Relaxed structures from a DFT study of these cases:
- tetrakis(ethylmethylamido)hafnium adsorbed on a full inhibitor layer of butylphosphonic acid (bound by BuPO3H2 + OH* → PC4H10O3* + H2O; 3.4 per nm²) on amorphous SiO2 with 4.1 OH per nm²
- the reaction [C4H9O3P]H* + Hf(NEtMe)4 → [C4H9O3P]Hf(NEtMe)3* + HNEtMe (Hf(NEtMe)4 = tetrakis(ethylmethylamido)hafnium) at a full inhibitor layer of butylphosphonic acid (bound by BuPO3H2 + OH* → PC4H10O3* + H2O; 3.4 per nm²) on amorphous SiO2 with 4.1 OH per nm²
- the reaction O-H* + Hf(NEtMe)4 → O-Hf(NEtMe)3* + HNEtMe (Hf(NEtMe)4 = tetrakis(ethylmethylamido)hafnium) at a full inhibitor layer of butylphosphonic acid (bound by BuPO3H2 + OH* → PC4H10O3* + H2O; 3.4 per nm²) on amorphous SiO2 with 4.1 OH per nm²
- tetrakis(ethylmethylamido)hafnium adsorbed on a full inhibitor layer of butylphosphonic acid (bound by BuPO3H2 + OH* → PC4H10O3* + H2O; 3.4 per nm²), less one molecule per cell, on amorphous SiO2 with 4.1 OH per nm²
- the reaction O-H* + Hf(NEtMe)4 → O-Hf(NEtMe)3* + HNEtMe (Hf(NEtMe)4 = tetrakis(ethylmethylamido)hafnium) at a full inhibitor layer of butylphosphonic acid (bound by BuPO3H2 + OH* → PC4H10O3* + H2O; 3.4 per nm²), less one molecule per cell, on amorphous SiO2 with 4.1 OH per nm²
- the reaction [C4H9O3P]H* + Hf(NEtMe)4 → [C4H9O3P]Hf(NEtMe)3* + HNEtMe (Hf(NEtMe)4 = tetrakis(ethylmethylamido)hafnium) at a full inhibitor layer of butylphosphonic acid (bound by BuPO3H2 + OH* → PC4H10O3* + H2O; 3.4 per nm²), less one molecule per cell, on amorphous SiO2 with 4.1 OH per nm²

They can include metastable forms and reference structures, such as a clean host or a free molecule. Learned potentials proposed many of the starting structures, and made any amorphous part.

A slab (C28H80HfN4O68P4Si29), relaxed in r2SCAN+rVV10 with the first 34 atoms held:
214
Lattice="12.0481 0 0 -0.1842 12.0409 0 0 0 32.5" pbc="T T F"
H 6.495 8.504 6
H 1.397 2.37 6.221
H 5.891 4.253 6.189
H 11.44 11.547 6.236
O 0.269 11.591 6.618
O 0.771 2.226 6.933
O 8.161 3.645 7.092
H 10.633 4.226 7.212
Si 6.606 3.958 7.436
Si 6.571 8.685 7.449
Si 0.771 0.764 7.654
O 7.192 10.182 7.744
H 2.94 4.14 7.884
Si 9.444 3.98 8.027
O 5.941 2.668 8.148
O 7.549 7.546 8.092
O 5.076 8.57 8.086
O 2.237 0.405 8.21
O 6.488 5.182 8.481
O 9.145 0.083 8.704
O 11.695 0.874 8.784
O 9.067 5.368 8.81
O 3.884 10.753 8.875
O 9.703 2.679 8.951
Si 7.654 6.183 8.968
Si 7.948 10.878 9.001
Si 3.326 0.06 9.347
Si 10.2 1.178 9.301
Si 4.285 9.267 9.312
O 8.806 9.659 9.647
O 2.968 8.441 9.835
O 6.863 11.426 10.101
O 5.329 9.28 10.562
O 2.308 11.819 10.685
Si 2.994 4.318 9.333
O 2.985 5.909 9.501
O 4.469 1.169 9.664
Si 5.35 2.528 9.66
O 4.361 3.753 9.982
O 1.777 3.639 10.16
O 7.306 6.472 10.512
Si 2.843 7.042 10.614
O 6.517 2.685 10.796
O 10.325 1.086 10.903
Si 9.216 9.484 11.203
O 1.412 6.831 11.361
O 10.721 10.001 11.384
O 11.72 3.274 11.552
O 4.13 7.057 11.611
Si 1.286 3.342 11.677
O 9.024 7.973 11.733
Si 7.091 11.451 11.733
O 9.048 3.156 11.793
Si 10.463 2.343 11.925
Si 7.683 7.084 11.949
Si 4.987 8.418 11.933
O 7.877 0.87 12.037
Si 7.599 2.442 11.972
Si 2.021 0.342 12.118
O 8.247 10.4 12.088
O 1.998 1.972 12.198
O 0.314 11.906 12.257
O 6.422 7.945 12.527
Si 11.512 10.608 12.643
O 1.635 4.596 12.677
Si 1.134 6.136 12.807
O 5.914 11.198 12.804
O 3.984 9.268 12.875
O 8.043 5.884 12.968
O 0.47 9.401 13.034
O 2.738 11.659 13.245
O 10.791 1.765 13.392
O 11.651 6.19 13.402
O 7.101 2.806 13.499
H 5.803 4.231 13.611
O 5.401 5.094 13.827
O 1.884 7.168 13.839
O 10.504 11.141 13.816
Si 3.387 10.343 13.94
Si 1.149 8.579 14.243
Si 10.317 0.585 14.377
Si 8.523 5.719 14.493
Si 6.023 11.197 14.505
H 4.223 7.177 14.595
O 8.769 0.885 14.652
Si 7.422 1.764 14.747
O 9.324 4.326 14.66
Si 11.148 6.784 14.844
O 2.267 9.555 14.85
O 6.192 0.769 14.871
O 9.542 6.945 14.861
O 4.512 10.765 14.975
O -0.115 8.171 15.192
O 7.135 10.349 15.166
P 5.639 5.492 15.335
H 9.657 4.044 15.527
O 7.205 5.801 15.474
C 4.771 7.047 15.532
H 5.491 7.871 15.597
O 11.067 0.731 15.811
O 1.395 1.605 15.873
H 1.325 3.039 15.89
O 1.222 4.083 15.967
O 7.562 2.667 16.11
O 11.529 5.841 16.104
O 5.2 4.448 16.284
H 9.665 10.148 16.394
H 0.055 10.517 16.436
H 3.029 7.836 16.46
H 7.658 8.393 16.502
P 0.369 0.822 16.62
H 1.709 11.077 16.592
H 3.234 6.106 16.714
C 3.765 7.063 16.695
H 7.476 10.398 16.779
P 0.07 4.607 16.852
C 0.705 11.194 17.001
H 5.333 3.199 17.133
O 11.008 3.633 17.123
C 9.359 10.513 17.381
H 9.403 11.6 17.373
H 9.895 7.942 17.516
P 7.174 2.261 17.585
C 7.819 8.603 17.564
H 4.243 0.141 17.656
O 5.628 2.402 17.69
N 7.975 10.093 17.671
H 5.139 10.801 17.656
H 11.504 2.327 17.785
O 7.638 0.875 17.916
H 8.716 6.704 17.905
O 11.965 1.443 17.985
H 7.785 4.473 18.003
H 1.321 6.209 18.044
H 6.177 6.19 18.035
H 4.858 8.342 18.026
C 4.347 7.374 18.072
C 8.972 7.754 18.067
H 6.915 8.34 18.111
H 1.873 9.048 18.14
H 10.048 10.129 18.134
H 0.147 8.762 18.152
C 0.765 5.314 18.343
C 4.456 11.384 18.298
H 2.499 4.044 18.481
C 0.692 10.811 18.481
H 9.012 3.358 18.586
C 7.935 3.543 18.564
C 5.277 6.313 18.642
H 3.637 10.696 18.563
H 4.782 5.341 18.678
C 0.946 9.319 18.659
H 3.513 7.523 18.767
H 11.787 11.083 18.94
H -0.079 5.653 18.956
H 1.452 11.392 19.012
C 1.67 4.361 19.124
H 9.169 7.886 19.13
H 9.817 0.936 19.347
H 1.122 3.45 19.389
Hf 7.064 11.305 19.421
N 5.156 11.914 19.45
H 4.022 1.479 19.6
H 5.603 6.575 19.65
H 6.282 3.936 19.879
C 7.339 3.671 19.965
H 2.746 5.934 20.117
C 1.026 8.906 20.122
H 8.118 5.656 20.215
H 1.133 7.825 20.229
C 4.582 0.802 20.261
H 9.434 9.587 20.297
C 9.627 1.028 20.42
C 2.221 5.013 20.389
H 7.376 2.703 20.476
H 4.008 3.798 20.533
H 4.598 9.719 20.471
H 9.501 2.107 20.619
H 1.882 9.372 20.617
N 6.701 9.649 20.641
N 8.399 0.317 20.736
H 0.126 9.209 20.665
H 2.734 11.522 20.745
H 11.747 1.096 20.811
H 5.284 1.432 20.819
C 8.059 4.728 20.795
H 7.621 7.767 20.798
H 5.247 8.116 20.851
H 9.093 4.41 20.969
H 1.386 5.315 21.032
C 5.374 9.195 21.025
H 10.86 11.533 21.028
C 10.869 0.558 21.177
C 3.162 4.097 21.156
C 3.626 0.14 21.251
C 7.664 8.763 21.275
C 9.101 9.257 21.286
H 2.65 3.185 21.471
H 9.77 8.453 21.604
H 3.046 0.894 21.788
H 3.558 4.586 22.049
H 6.355 5.386 21.958
H 9.223 10.098 21.966
H 3.989 11.585 21.983
C 8.003 0.443 22.124
C 7.364 4.996 22.122
H 5.19 9.355 22.1
H 10.785 0.74 22.25
H 7.363 8.586 22.322
H 6.85 12.006 22.288
H 7.909 1.501 22.418
H 7.271 4.078 22.709
H 7.909 5.726 22.722
H 8.53 12.019 22.822

A slab (C25H71HfN3O68P4Si29), relaxed in r2SCAN+rVV10 with the first 34 atoms held:
201
Lattice="12.0481 0 0 -0.1842 12.0409 0 0 0 32.5" pbc="T T F"
H 6.495 8.504 6
H 1.397 2.37 6.221
H 5.891 4.253 6.189
H 11.44 11.547 6.236
O 0.269 11.591 6.618
O 0.771 2.226 6.933
O 8.161 3.645 7.092
H 10.633 4.226 7.212
Si 6.606 3.958 7.436
Si 6.571 8.685 7.449
Si 0.771 0.764 7.654
O 7.192 10.182 7.744
H 2.94 4.14 7.884
Si 9.444 3.98 8.027
O 5.941 2.668 8.148
O 7.549 7.546 8.092
O 5.076 8.57 8.086
O 2.237 0.405 8.21
O 6.488 5.182 8.481
O 9.145 0.083 8.704
O 11.695 0.874 8.784
O 9.067 5.368 8.81
O 3.884 10.753 8.875
O 9.703 2.679 8.951
Si 7.654 6.183 8.968
Si 7.948 10.878 9.001
Si 3.326 0.06 9.347
Si 10.2 1.178 9.301
Si 4.285 9.267 9.312
O 8.806 9.659 9.647
O 2.968 8.441 9.835
O 6.863 11.426 10.101
O 5.329 9.28 10.562
O 2.308 11.819 10.685
Si 2.985 4.313 9.326
O 3.04 5.906 9.456
O 4.479 1.16 9.668
Si 5.343 2.53 9.652
O 4.333 3.73 9.993
O 1.75 3.662 10.151
O 7.32 6.482 10.513
Si 2.877 7.027 10.577
O 6.53 2.747 10.745
O 10.327 1.083 10.906
Si 9.254 9.49 11.188
O 1.433 6.79 11.279
O 10.765 9.995 11.355
O 11.735 3.246 11.607
O 4.155 7.048 11.586
Si 1.3 3.333 11.676
O 9.044 7.99 11.742
O 9.062 3.167 11.767
Si 7.123 11.461 11.753
Si 10.456 2.33 11.946
Si 7.591 2.499 11.932
Si 7.706 7.093 11.949
Si 5.005 8.406 11.929
O 7.82 0.918 11.984
Si 2.023 0.339 12.119
O 8.319 10.445 12.072
O 2.027 1.967 12.182
O 0.316 11.91 12.292
O 6.453 7.973 12.52
Si 11.499 10.613 12.648
O 1.689 4.584 12.665
Si 1.175 6.126 12.735
O 4.028 9.272 12.882
O 8.054 5.895 12.968
O 6.091 11.14 12.973
O 0.432 9.404 13.085
O 2.758 11.65 13.225
O 11.683 6.18 13.28
O 10.722 1.741 13.424
O 7.061 2.901 13.425
H 5.273 4.668 13.595
O 1.935 7.168 13.741
O 10.426 11.134 13.768
Si 3.388 10.335 13.929
O 5.238 5.567 13.952
Si 1.179 8.538 14.225
Si 10.17 0.551 14.359
O 8.605 0.874 14.538
Si 8.556 5.648 14.477
O 9.298 4.227 14.585
Si 5.967 11.356 14.647
Si 7.336 1.88 14.678
O 6.047 0.941 14.803
Si 11.247 6.65 14.785
O 2.283 9.532 14.831
O 9.649 6.798 14.881
O 4.485 10.793 14.978
H 4.974 7.839 15.216
O -0.031 8.03 15.188
H 9.724 3.937 15.422
P 5.682 5.63 15.474
O 7.263 5.824 15.474
O 1.113 1.443 15.708
H 8.871 9.273 15.745
O 6.946 10.727 15.723
O 10.778 0.58 15.869
O 11.818 5.594 15.866
O 7.517 2.758 16.042
C 4.993 7.159 16.074
H 1.272 2.842 16.18
O 5.247 4.431 16.215
H 3.048 6.174 16.204
H 0.06 10.419 16.181
H 3.031 7.911 16.434
H 10.477 9.047 16.438
P 0.15 0.682 16.555
O 1.285 3.782 16.617
C 3.581 7.002 16.683
C 9.444 9.281 16.67
O 10.778 3.507 16.81
H 5.706 7.603 16.779
H 1.581 11.035 16.796
P 11.959 4.431 16.899
C 0.5 11.066 16.944
H 9.472 10.31 17.061
H 5.322 3.237 17.165
H 4.316 9.797 17.177
H 8.933 7.283 17.275
P 7.161 2.247 17.498
O 7.555 0.819 17.646
H 11.311 2.164 17.729
O 5.633 2.441 17.705
C 8.885 8.304 17.691
H 3.51 11.272 17.715
Hf 7.145 10.679 17.847
O 11.851 1.354 17.933
H -0.018 8.475 17.896
H 8.109 4.332 17.989
N 7.524 8.636 18.066
C 4.102 10.408 18.055
C 3.53 6.841 18.204
H 3.353 4.68 18.313
H 1.592 9.013 18.317
C 0.127 10.578 18.343
C 8.047 3.391 18.548
C 0.028 5.217 18.496
H 0.907 5.868 18.482
H 6.907 6.652 18.471
H 2.503 7.054 18.517
H 11.101 10.689 18.514
H 9.07 3.018 18.634
H 4.987 5.27 18.562
H 11.196 5.861 18.609
H 9.535 8.303 18.59
C 0.536 9.131 18.577
H 4.134 7.629 18.66
H 3.474 9.813 18.73
N 5.325 10.838 18.696
C 3.938 5.486 18.762
H 9.605 0.763 18.948
C 7.011 7.638 18.963
H 0.622 11.218 19.08
H 6.034 7.925 19.355
H 0.97 3.538 19.474
N 8.354 11.12 19.517
H 4.619 0.487 19.556
H 11.272 3.569 19.636
C 0.117 4.204 19.639
H 6.497 4.204 19.801
H 3.793 5.458 19.846
H 7.679 7.474 19.828
C 9.231 0.308 19.865
C 7.426 3.641 19.922
C 5.077 11.684 19.856
C 0.302 8.708 20.02
H 6.214 0.074 20.177
H 0.609 7.675 20.195
H 8.52 1.034 20.309
H 8.759 5.289 20.272
H 11.293 8.792 20.284
H 7.153 2.696 20.403
H 7.394 9.521 20.494
H 10.899 11.424 20.552
H 0.866 9.342 20.709
C 8.102 10.321 20.703
C 10.392 0.171 20.85
C 8.388 4.412 20.818
H 3.439 10.585 20.794
H 10.953 1.108 20.885
H 9.263 3.783 21.02
C 0.245 4.872 21.003
H 1.151 5.487 21.016
C 4.439 10.953 21.035
H 11.452 5.559 21.149
H 9.007 9.859 21.124
H 5.053 10.102 21.336
H 7.657 10.933 21.509
H 6.906 5.521 21.939
H 4.343 11.627 21.889
H 9.864 11.991 21.862
H 1.126 3.166 22.009
C 0.291 3.858 22.137
C 7.75 4.853 22.126
H 11.423 3.264 22.168
H 7.376 3.995 22.689
H 8.462 5.384 22.76
H 0.404 4.347 23.105

A slab (C16H48O68P4Si29), relaxed in r2SCAN+rVV10 with the first 34 atoms held:
165
Lattice="12.0481 0 0 -0.1842 12.0409 0 0 0 30" pbc="T T F"
H 6.495 8.504 6
H 1.397 2.37 6.221
H 5.891 4.253 6.189
H 11.44 11.547 6.236
O 0.269 11.591 6.618
O 0.771 2.226 6.933
O 8.161 3.645 7.092
H 10.633 4.226 7.212
Si 6.606 3.958 7.436
Si 6.571 8.685 7.449
Si 0.771 0.764 7.654
O 7.192 10.182 7.744
H 2.94 4.14 7.884
Si 9.444 3.98 8.027
O 5.941 2.668 8.148
O 7.549 7.546 8.092
O 5.076 8.57 8.086
O 2.237 0.405 8.21
O 6.488 5.182 8.481
O 9.145 0.083 8.704
O 11.695 0.874 8.784
O 9.067 5.368 8.81
O 3.884 10.753 8.875
O 9.703 2.679 8.951
Si 7.654 6.183 8.968
Si 7.948 10.878 9.001
Si 3.326 0.06 9.346
Si 10.2 1.178 9.301
Si 4.285 9.267 9.312
O 8.806 9.659 9.647
O 2.968 8.441 9.835
O 6.863 11.426 10.101
O 5.329 9.28 10.562
O 2.308 11.819 10.685
Si 3.004 4.298 9.33
O 3.009 5.894 9.461
O 4.471 1.163 9.659
Si 5.355 2.518 9.661
O 4.373 3.746 9.987
O 1.793 3.6 10.15
O 7.324 6.455 10.524
Si 2.857 7.023 10.575
O 6.521 2.634 10.795
O 10.334 1.1 10.903
Si 9.19 9.48 11.215
O 1.416 6.801 11.286
O 11.72 3.281 11.546
O 10.675 10.019 11.464
O 4.141 7.029 11.577
Si 1.289 3.317 11.668
O 9.014 7.974 11.746
Si 7.088 11.489 11.709
O 9.026 3.166 11.783
Si 10.448 2.365 11.923
Si 4.983 8.39 11.917
Si 7.59 2.438 11.994
Si 7.684 7.067 11.969
Si 2.006 0.296 12.133
O 7.933 0.867 12.055
O 8.167 10.364 12.105
O 1.958 1.927 12.208
O 0.318 11.823 12.342
O 6.418 7.944 12.519
O 1.685 4.577 12.638
Si 1.17 6.12 12.74
O 5.847 11.323 12.73
Si 11.43 10.596 12.766
O 3.996 9.249 12.866
O 8.038 5.929 13.04
O 11.69 6.166 13.308
O 0.271 9.35 13.28
O 2.744 11.614 13.257
O 10.764 1.796 13.391
O 7.03 2.778 13.495
O 1.931 7.168 13.743
Si 3.369 10.281 13.949
O 10.365 11.206 13.851
H 5.781 4.246 14.003
O 5.329 5.072 14.248
Si 1.139 8.479 14.333
Si 10.294 0.678 14.44
H 7.954 10.305 14.416
Si 5.941 11.297 14.39
O 9.216 4.152 14.54
Si 8.57 5.615 14.535
O 8.747 0.976 14.759
Si 7.393 1.859 14.827
O 6.213 0.77 14.93
Si 11.314 6.493 14.873
H 4.178 7.203 14.925
O 2.273 9.495 14.866
O 7.115 10.31 14.888
O 4.546 10.718 14.946
O 9.72 6.685 15.007
H 5.731 8.001 15.155
H 9.631 3.874 15.419
O 0.041 7.853 15.357
O 7.329 5.825 15.581
C 5.019 7.311 15.618
P 5.743 5.672 15.659
O 11.189 0.836 15.772
O 11.934 5.293 15.771
O 7.37 2.829 16.119
H 0.745 10.931 16.281
H 11.256 10.082 16.448
H 3.695 8.546 16.748
O 0.806 3.288 16.829
O 10.312 3.616 16.769
O 5.325 4.88 16.833
P 11.648 4.254 16.934
C 4.513 7.856 16.967
C -0.074 10.717 16.975
P 11.332 0.239 17.245
H 5.979 9.413 17.2
H 0.589 2.406 17.315
H 5.282 3.343 17.526
H 4.089 7.031 17.548
H 7.306 7.329 17.549
P 7.186 2.474 17.677
O 9.74 11.884 17.745
C 5.553 8.601 17.798
H 9.133 0.482 17.861
O 5.634 2.484 17.884
H 0.652 8.959 17.947
H 2.513 10.624 17.912
O 7.783 1.161 18.015
H 7.732 4.764 17.982
O 0.054 1.214 18.062
C 0.479 10.008 18.214
C 6.674 7.727 18.346
H 0.58 5.865 18.382
C 11.77 5.191 18.457
H 10.869 5.811 18.507
H 8.954 3.673 18.624
C 7.881 3.857 18.572
H 5.032 9.078 18.633
C 1.781 10.612 18.728
H 6.271 6.88 18.908
H 7.32 8.304 19.011
H 11.774 9.999 19.01
H 1.615 11.656 19.005
H 1.751 3.439 19.123
H 11.285 3.385 19.566
H 2.57 8.803 19.63
C 11.896 4.285 19.695
H 6.227 4.326 19.873
C 2.344 9.836 19.91
C 1.285 3.876 20.008
C 7.271 4.012 19.966
H 8.134 5.962 20.241
H 1.864 4.774 20.25
H 3.265 10.289 20.281
H 7.259 3.048 20.485
H 11.482 4.815 20.558
H 1.631 9.807 20.737
C 8.045 5.025 20.803
H 0.806 1.97 20.9
H 9.065 4.657 20.953
C 1.345 2.883 21.159
H 2.375 2.61 21.393
H 6.378 5.687 22.016
H 0.892 3.295 22.065
C 7.388 5.292 22.149
H 7.309 4.373 22.734
H 7.954 6.015 22.737

A slab (C28H80HfN4O68P4Si29), relaxed in r2SCAN+rVV10 with the first 34 atoms held:
214
Lattice="12.0481 0 0 -0.1842 12.0409 0 0 0 32.5" pbc="T T F"
H 6.495 8.504 6
H 1.397 2.37 6.221
H 5.891 4.253 6.189
H 11.44 11.547 6.236
O 0.269 11.591 6.618
O 0.771 2.226 6.933
O 8.161 3.645 7.092
H 10.633 4.226 7.212
Si 6.606 3.958 7.436
Si 6.571 8.685 7.449
Si 0.771 0.764 7.654
O 7.192 10.182 7.744
H 2.94 4.14 7.884
Si 9.444 3.98 8.027
O 5.941 2.668 8.148
O 7.549 7.546 8.092
O 5.076 8.57 8.086
O 2.237 0.405 8.21
O 6.488 5.182 8.481
O 9.145 0.083 8.704
O 11.695 0.874 8.784
O 9.067 5.368 8.81
O 3.884 10.753 8.875
O 9.703 2.679 8.951
Si 7.654 6.183 8.968
Si 7.948 10.878 9.001
Si 3.326 0.06 9.347
Si 10.2 1.178 9.301
Si 4.285 9.267 9.312
O 8.806 9.659 9.647
O 2.968 8.441 9.835
O 6.863 11.426 10.101
O 5.329 9.28 10.562
O 2.308 11.819 10.685
Si 3.012 4.299 9.329
O 3.059 5.896 9.442
O 4.479 1.155 9.659
Si 5.362 2.511 9.668
O 4.371 3.732 9.995
O 1.785 3.636 10.156
O 7.295 6.471 10.509
Si 2.867 7.016 10.557
O 6.514 2.621 10.827
O 10.309 1.085 10.905
O 1.409 6.793 11.219
Si 9.164 9.471 11.222
O 11.703 3.243 11.535
O 10.629 10.052 11.475
O 4.131 7.03 11.583
Si 1.268 3.328 11.666
Si 7.066 11.484 11.707
O 9.02 3.147 11.83
O 8.991 7.963 11.757
Si 10.439 2.333 11.945
Si 4.974 8.389 11.917
Si 7.585 2.415 12.029
Si 7.663 7.045 11.962
Si 1.993 0.318 12.121
O 7.929 0.844 12.074
O 8.116 10.331 12.117
O 1.974 1.951 12.199
O 0.286 11.885 12.288
O 6.404 7.926 12.535
O 1.596 4.604 12.639
Si 1.089 6.151 12.672
Si 11.43 10.644 12.742
O 5.806 11.335 12.712
O 3.983 9.253 12.86
O 8.009 5.842 12.969
O 11.575 6.298 13.121
O 0.33 9.413 13.172
O 2.702 11.614 13.256
O 10.752 1.787 13.422
O 7.036 2.732 13.545
O 1.848 7.173 13.7
H 5.69 4.139 13.781
Si 3.332 10.279 13.94
O 10.419 11.213 13.892
O 5.272 4.998 13.971
H 7.777 10.097 14.135
Si 1.089 8.509 14.273
Si 5.908 11.277 14.367
Si 10.323 0.674 14.505
Si 8.465 5.619 14.509
H 4.22 7.212 14.563
O 9.113 4.171 14.716
Si 11.194 6.576 14.695
O 8.756 0.925 14.787
O 7.112 10.291 14.808
Si 7.409 1.806 14.876
O 9.599 6.743 14.878
O 2.242 9.481 14.851
O 4.512 10.714 14.937
O 6.219 0.721 14.968
O -0.096 7.934 15.23
P 5.581 5.523 15.435
O 7.132 5.9 15.431
O 11.856 5.326 15.468
H 9.572 4.025 15.607
C 4.64 7.045 15.557
O 11.179 0.867 15.844
H 5.319 7.877 15.765
O 7.404 2.692 16.225
H 2.641 7.485 16.197
H 9.202 9.583 16.392
H 1.036 11.116 16.434
O 5.246 4.569 16.505
H 11.554 10.243 16.536
C 3.504 6.955 16.598
O 0.858 3.534 16.75
H 3.201 5.912 16.715
H 7.664 7.752 16.845
P 11.757 4.538 16.856
O 10.373 3.991 16.99
H 6.232 9.53 16.974
C 0.184 10.903 17.086
H 0.683 2.58 17.249
H 8.015 11.191 17.201
P 11.551 0.412 17.346
H 5.139 3.178 17.341
H 9.274 7.29 17.357
C 8.933 9.4 17.438
H 0.894 6.429 17.569
C 8.449 7.971 17.563
O 5.486 2.379 17.82
P 7.048 2.409 17.755
H 4.056 8.632 17.815
O 0.442 1.448 17.888
H 7.455 4.701 17.949
C 6.536 10.025 17.899
N 7.95 10.436 17.878
C 3.83 7.568 17.956
H 9.837 9.544 18.033
H 5.93 10.921 18.039
O 10.281 0.181 18.123
C 0.12 5.821 18.051
H 11.279 6.455 18.135
H 5.894 6.906 18.137
O 7.6 1.104 18.208
H 0.819 9.171 18.194
H 2.744 10.721 18.242
C 0.653 10.239 18.386
H 8.756 3.745 18.647
C 7.669 3.849 18.602
H 2.922 7.535 18.568
H 8.078 7.74 18.56
H 2.593 5.061 18.679
C 4.964 6.892 18.71
H 6.348 9.36 18.74
H 4.731 5.847 18.919
C 1.928 10.843 18.966
H -0.149 10.294 19.131
H 1.797 11.92 19.097
H 1.785 3.604 19.18
H 10.609 2.402 19.338
C 0.605 5.401 19.441
C 1.938 4.65 19.453
H 10.909 8.298 19.499
H 5.156 7.397 19.66
Hf 8.577 11.903 19.727
H 5.038 0.177 19.923
H 5.967 4.135 19.899
C 7.056 4.07 19.984
H 11.883 4.814 19.95
H 7.467 6.18 19.953
H 0.713 6.322 20.025
H 8.506 8.806 20.046
H 2.439 9.119 20.19
H 6.153 1.483 20.313
C 2.301 10.199 20.293
C 10.49 2.399 20.424
H 10.148 7.036 20.479
C 10.474 8.079 20.476
C 5.832 0.49 20.621
H 7.276 3.215 20.627
C 7.589 5.338 20.642
H 0.115 1.059 20.7
H 10.221 3.43 20.717
H 3.225 10.617 20.694
N 6.758 11.599 20.658
N 9.403 1.505 20.793
H 0.552 2.759 20.783
H 3.545 4.148 20.828
C 2.629 4.744 20.807
H 8.667 5.228 20.804
C 9.293 9 20.776
N 9.578 10.421 20.791
H 2.894 5.779 21.039
H 6.913 9.531 21.016
H 1.517 10.361 21.036
C 11.832 2.036 21.057
H 11.264 8.18 21.223
H 5.312 10.191 21.231
C 6.379 10.403 21.399
H 5.366 0.6 21.611
H 1.983 4.383 21.61
H 11.505 10.346 21.708
H 5.819 5.793 21.801
H 8.875 8.698 21.755
C 10.489 10.727 21.883
C 6.891 5.648 21.957
H 10.566 11.801 22.029
C 8.936 1.778 22.142
H 11.771 2.008 22.147
H 8.717 2.85 22.277
H 8.029 1.209 22.352
H 7.289 6.555 22.416
H 7.013 4.829 22.67
H 10.141 10.275 22.826
H 9.674 1.513 22.914
C 6.646 10.51 22.897
H 7.715 10.649 23.071
H 6.119 11.362 23.334
H 6.321 9.608 23.422
